Relaxed structures from a DFT study of C at the Σ9 (221)[1-10] symmetric tilt grain boundary in fcc Ir

They can include metastable forms and reference structures, such as a clean host or a free molecule. Learned potentials proposed many of the starting structures, and made any amorphous part.

A bicrystal and its third vector (CIr152), relaxed in r2SCAN:
153
Lattice="5.4376 8.1564 0.006 -5.4376 8.1564 0.006 0 0.0183 25.0004" pbc="T T T"
Ir -3.399 6.168 0.539
Ir -0.68 6.169 0.541
Ir 2.039 6.168 0.549
Ir -0.679 14.325 0.547
Ir -4.757 8.352 1.172
Ir -2.04 8.352 1.166
Ir 0.681 8.351 1.167
Ir 3.397 8.351 1.167
Ir -0.68 2.53 1.717
Ir -3.399 10.688 1.726
Ir -0.679 10.686 1.723
Ir 2.039 10.687 1.719
Ir -2.04 4.753 2.401
Ir 0.681 4.752 2.409
Ir -2.04 12.909 2.409
Ir 0.68 12.91 2.407
Ir -3.399 7.017 3.051
Ir -0.68 7.017 3.051
Ir 2.039 7.018 3.06
Ir -0.68 15.174 3.057
Ir 0.679 1.138 3.672
Ir -2.039 9.294 3.672
Ir 0.68 9.293 3.674
Ir 3.398 9.293 3.674
Ir -0.679 3.39 4.302
Ir 2.039 3.391 4.311
Ir -0.681 11.546 4.308
Ir 2.039 11.544 4.306
Ir -2.038 5.658 4.961
Ir 0.679 5.662 4.977
Ir 3.399 5.662 4.971
Ir 0.678 13.814 4.967
Ir -3.399 7.948 5.593
Ir -0.679 7.949 5.599
Ir 4.757 7.949 5.599
Ir 2.039 7.95 5.606
Ir 0.678 2.036 6.241
Ir -2.038 10.192 6.241
Ir 0.679 10.187 6.244
Ir 3.399 10.187 6.244
Ir -0.683 4.286 6.867
Ir 2.039 4.285 6.878
Ir -0.676 12.443 6.873
Ir 2.039 12.432 6.874
Ir -2.047 6.562 7.486
Ir 0.68 6.571 7.504
Ir 3.398 6.571 7.498
Ir 0.688 14.718 7.492
Ir -3.399 8.837 8.143
Ir -0.684 8.831 8.187
Ir 2.039 8.833 8.181
Ir 4.762 8.831 8.187
Ir 0.676 2.942 8.793
Ir -2.035 11.098 8.793
Ir 0.677 11.087 8.795
Ir 3.401 11.087 8.795
Ir -3.399 5.181 9.394
Ir -0.684 5.233 9.423
Ir 2.039 5.219 9.42
Ir -0.675 13.389 9.429
Ir -4.801 7.471 10.094
Ir -1.996 7.471 10.094
Ir 0.688 7.478 10.094
Ir 3.39 7.478 10.088
Ir -0.71 1.563 10.77
Ir -0.649 9.719 10.776
Ir 2.039 9.693 10.79
Ir -3.399 9.765 10.768
Ir -2.025 3.86 11.289
Ir 0.681 3.88 11.294
Ir -2.041 12.037 11.294
Ir 0.665 12.017 11.295
C -3.399 7.918 11.564
Ir -3.399 5.941 12.012
Ir -0.659 6.036 11.969
Ir 2.039 6.059 11.961
Ir -0.701 14.192 11.975
Ir 0.653 2.067 13.071
Ir -2.012 10.223 13.071
Ir 0.683 10.175 13.063
Ir 3.395 10.175 13.063
Ir -3.399 8.015 13.607
Ir -0.671 7.988 13.678
Ir 2.039 7.987 13.674
Ir 4.749 7.988 13.678
Ir 3.394 5.671 14.249
Ir -2.028 5.671 14.262
Ir 0.684 5.671 14.255
Ir 0.668 13.828 14.268
Ir -0.681 3.44 14.916
Ir 2.039 3.437 14.926
Ir -0.678 11.596 14.922
Ir 2.039 11.593 14.925
Ir 0.683 1.17 15.567
Ir -2.043 9.327 15.567
Ir 0.681 9.328 15.576
Ir 3.397 9.328 15.576
Ir -3.399 7.052 16.198
Ir -0.683 7.059 16.191
Ir 2.039 7.057 16.198
Ir -0.677 15.215 16.197
Ir -2.039 4.797 16.821
Ir 0.679 4.797 16.831
Ir -2.038 12.954 16.831
Ir 0.679 12.953 16.827
Ir -0.679 2.524 17.488
Ir -3.399 10.681 17.496
Ir -0.681 10.681 17.494
Ir 2.039 10.684 17.493
Ir -4.757 8.396 18.132
Ir -2.041 8.396 18.126
Ir 0.679 8.398 18.129
Ir 3.398 8.398 18.129
Ir -3.399 6.151 18.769
Ir -0.682 6.152 18.754
Ir 2.039 6.15 18.76
Ir -0.678 14.308 18.76
Ir -2.038 3.905 19.39
Ir 0.679 3.907 19.395
Ir -2.039 12.063 19.395
Ir 0.678 12.062 19.396
Ir -0.68 1.622 20.02
Ir -3.399 9.778 20.03
Ir -0.68 9.778 20.026
Ir 2.039 9.779 20.026
Ir -4.759 7.51 20.687
Ir -2.038 7.51 20.687
Ir 0.68 7.509 20.692
Ir 3.398 7.509 20.686
Ir -3.399 5.252 21.314
Ir -0.679 5.253 21.32
Ir 2.039 5.252 21.324
Ir -0.681 13.41 21.326
Ir 0.679 2.975 21.943
Ir -2.038 11.132 21.943
Ir 0.68 11.131 21.945
Ir 3.398 11.131 21.945
Ir -3.399 8.869 22.601
Ir -0.68 8.868 22.594
Ir 2.039 8.866 22.595
Ir 4.758 8.868 22.594
Ir -2.039 6.645 23.273
Ir 0.68 6.645 23.281
Ir 3.398 6.645 23.275
Ir 0.68 14.802 23.279
Ir -0.68 4.311 23.826
Ir 2.039 4.31 23.835
Ir -0.68 12.468 23.832
Ir 2.039 12.467 23.831
Ir 0.679 2.129 24.453
Ir -2.039 10.285 24.453
Ir 0.68 10.285 24.453
Ir 3.398 10.285 24.453

A bicrystal and its third vector (CIr76), relaxed in r2SCAN:
77
Lattice="5.4376 0 0 2.7188 8.1564 0.0095 0 0.0292 25.0449" pbc="T T T"
Ir 4.759 6.173 0.546
Ir 7.478 6.176 0.546
Ir 0.681 0.201 1.163
Ir 3.399 0.201 1.163
Ir 2.04 2.54 1.721
Ir 4.759 2.534 1.725
Ir 3.398 4.762 2.411
Ir 6.119 4.761 2.411
Ir 4.758 7.027 3.056
Ir 7.477 7.025 3.056
Ir 0.68 1.144 3.673
Ir 3.399 1.144 3.673
Ir 2.039 3.393 4.306
Ir 4.758 3.392 4.309
Ir 3.398 5.664 4.968
Ir 6.119 5.664 4.968
Ir 4.758 7.952 5.604
Ir 7.477 7.951 5.603
Ir 0.678 2.033 6.246
Ir 3.401 2.033 6.246
Ir 2.04 4.287 6.878
Ir 4.758 4.295 6.866
Ir 3.405 6.567 7.492
Ir 6.112 6.567 7.492
Ir 2.04 0.682 8.148
Ir 4.758 0.663 8.205
Ir 3.401 2.939 8.783
Ir 6.116 2.939 8.783
Ir 2.04 5.246 9.433
Ir 4.758 5.191 9.403
Ir 3.366 7.469 10.126
Ir 6.151 7.469 10.126
Ir 2.04 1.602 10.781
Ir 4.759 1.596 10.784
Ir 3.39 3.864 11.29
Ir 6.127 3.864 11.29
C 4.759 7.918 11.605
Ir 2.04 6.015 12.015
Ir 4.759 5.937 12.052
Ir 3.42 2.082 13.104
Ir 6.099 2.082 13.104
Ir 4.759 8.026 13.643
Ir 7.478 8.005 13.728
Ir 3.393 5.699 14.319
Ir 6.126 5.699 14.319
Ir 2.041 3.457 14.963
Ir 4.759 3.455 14.963
Ir 0.688 1.19 15.608
Ir 3.393 1.191 15.608
Ir 7.478 7.081 16.245
Ir 4.759 7.077 16.252
Ir 3.401 4.82 16.87
Ir 6.118 4.82 16.87
Ir 2.041 2.542 17.533
Ir 4.76 2.549 17.535
Ir 0.682 0.266 18.171
Ir 3.4 0.266 18.171
Ir 4.76 6.172 18.818
Ir 7.478 6.178 18.806
Ir 3.4 3.928 19.438
Ir 6.12 3.928 19.438
Ir 2.041 1.65 20.067
Ir 4.76 1.648 20.069
Ir 3.398 7.537 20.739
Ir 6.121 7.537 20.739
Ir 2.041 5.28 21.368
Ir 4.76 5.282 21.362
Ir 3.399 3.004 21.988
Ir 6.12 3.004 21.988
Ir 2.041 0.743 22.636
Ir 4.76 0.742 22.64
Ir 3.401 6.674 23.322
Ir 6.117 6.674 23.321
Ir 2.041 4.34 23.877
Ir 4.759 4.339 23.876
Ir 3.4 2.159 24.498
Ir 6.119 2.159 24.498
